Relaxed structures from a DFT study of anatase TiO2 with 2 In for Ti and 2 Ta for Ti in 8 formula units; lowest arrangement found, stress-free

They can include metastable forms, forms that only their symmetry keeps from distorting, and reference structures, such as a clean host or a free molecule. Many lattices were held, and may come from another functional. Learned potentials proposed many of the starting structures, and made any amorphous part.

A crystal, started in the anatase structure (InTaTi2O8), loosely relaxed in PBEsol with the lattice free:
{"group": "P222_1", "cell": {"a": 5.429, "b": 5.44, "c": 10.22}, "sites": [["In", "2a", 0.2387, 0, 0.5], ["O", "4e", 0.0171, 0.2661, 0.0569], ["O", "4e", 0.2474, 0.4941, 0.7917], ["O", "4e", 0.249, 0.0069, 0.2857], ["O", "4e", 0.4924, 0.2639, 0.9463], ["Ta", "2d", 0.5, 0.2441, 0.75], ["Ti", "2b", 0.2478, 0.5, 0], ["Ti", "2c", 0, 0.263, 0.25]]}

A crystal, started in the anatase structure (InTaTi2O8), loosely relaxed in PBEsol with the lattice free:
{"group": "P2", "cell": {"a": 5.427, "b": 5.439, "c": 5.777, "beta": 117.73}, "sites": [["In", "1b", 0, 0.5074, 0.5], ["O", "2e", 0.2082, 0.2368, 0.3926], ["O", "2e", 0.2158, 0.5004, 0.9284], ["O", "2e", 0.2913, 0.997, 0.0833], ["O", "2e", 0.3197, 0.7667, 0.6139], ["Ta", "1a", 0, 0.2484, 0], ["Ti", "1c", 0.5, 0.7551, 0], ["Ti", "1d", 0.5, 0.9945, 0.5]]}

A crystal, started in the anatase structure (2 In, 16 O, 2 Ta and 4 Ti atoms), loosely relaxed in PBEsol with the lattice free:
24
Lattice="3.8609 3.8623 0.0089 3.8613 -3.8627 0.0251 -0.0413 0.0214 -10.1353" pbc="T T T"
O 3.827 1.922 -9.85
O 3.829 -1.933 -9.819
O 3.788 -3.756 -8.201
O 3.786 -0.1 -8.25
Ti 3.844 -1.91 -7.634
In 3.827 1.913 -7.625
O 5.628 -1.914 -7.171
O 1.994 -1.912 -7.039
O 3.765 -1.921 -5.567
O 3.941 1.937 -5.465
Ta 1.929 -1.916 -4.978
In 5.765 -1.916 -5.01
O 1.951 -0.059 -4.4
O 5.796 0.083 -4.389
O 1.936 -1.922 -2.861
O 1.935 1.95 -2.779
Ti 1.977 0.168 -2.455
Ti 5.757 0.126 -2.442
O 3.862 -3.826 -2.046
O 3.87 0.025 -2.043
O 1.944 -0.024 -0.462
O 5.776 -0.01 -0.441
Ta 3.855 3.79 -0.066
Ti 3.854 -0.116 -0.028

A crystal, started in the anatase structure (InTaTi2O8), relaxed in PBEsol with the lattice free:
{"group": "P-1", "cell": {"a": 5.463, "b": 5.467, "c": 10.099, "alpha": 90.08, "beta": 90.69, "gamma": 90.11}, "sites": [["In", "2i", 0.3792, 0.1283, 0.8675], ["O", "2i", 0.122, 0.8737, 0.4213], ["O", "2i", 0.1228, 0.3728, 0.3415], ["O", "2i", 0.123, 0.8657, 0.81], ["O", "2i", 0.124, 0.395, 0.9272], ["O", "2i", 0.3542, 0.1334, 0.0826], ["O", "2i", 0.3568, 0.6185, 0.1909], ["O", "2i", 0.3749, 0.6242, 0.579], ["O", "2i", 0.3763, 0.125, 0.6473], ["Ta", "2i", 0.1213, 0.372, 0.1372], ["Ti", "2i", 0.1179, 0.8651, 0.6127], ["Ti", "2i", 0.3896, 0.6423, 0.3879]]}

A crystal, started in the anatase structure (InTaTi2O8), relaxed in r2SCAN+rVV10 with the lattice free:
{"group": "P-1", "cell": {"a": 5.465, "b": 5.469, "c": 10.055, "alpha": 90.25, "beta": 90.95, "gamma": 90.03}, "sites": [["In", "2i", 0.3808, 0.1306, 0.8678], ["O", "2i", 0.1216, 0.8735, 0.4209], ["O", "2i", 0.122, 0.3727, 0.3418], ["O", "2i", 0.1234, 0.8686, 0.8115], ["O", "2i", 0.1284, 0.3993, 0.9263], ["O", "2i", 0.3522, 0.1304, 0.0836], ["O", "2i", 0.3552, 0.6177, 0.1897], ["O", "2i", 0.3752, 0.6242, 0.5797], ["O", "2i", 0.3772, 0.1252, 0.6471], ["Ta", "2i", 0.12, 0.3701, 0.1372], ["Ti", "2i", 0.1194, 0.8662, 0.6135], ["Ti", "2i", 0.3886, 0.6421, 0.3873]]}

A crystal, started in the anatase structure (InTaTi2O8), relaxed in LDA with the lattice free:
{"group": "P-1", "cell": {"a": 5.401, "b": 5.407, "c": 10.069, "alpha": 90.66, "beta": 91.25, "gamma": 90.24}, "sites": [["In", "2i", 0.3865, 0.1361, 0.8683], ["O", "2i", 0.1204, 0.8719, 0.4217], ["O", "2i", 0.1207, 0.3704, 0.3408], ["O", "2i", 0.1281, 0.8745, 0.8093], ["O", "2i", 0.1403, 0.4114, 0.929], ["O", "2i", 0.3432, 0.1221, 0.0811], ["O", "2i", 0.3496, 0.6162, 0.1916], ["O", "2i", 0.3766, 0.6256, 0.5791], ["O", "2i", 0.379, 0.1281, 0.6477], ["Ta", "2i", 0.1143, 0.3658, 0.1371], ["Ti", "2i", 0.1257, 0.8739, 0.6131], ["Ti", "2i", 0.3817, 0.6347, 0.388]]}
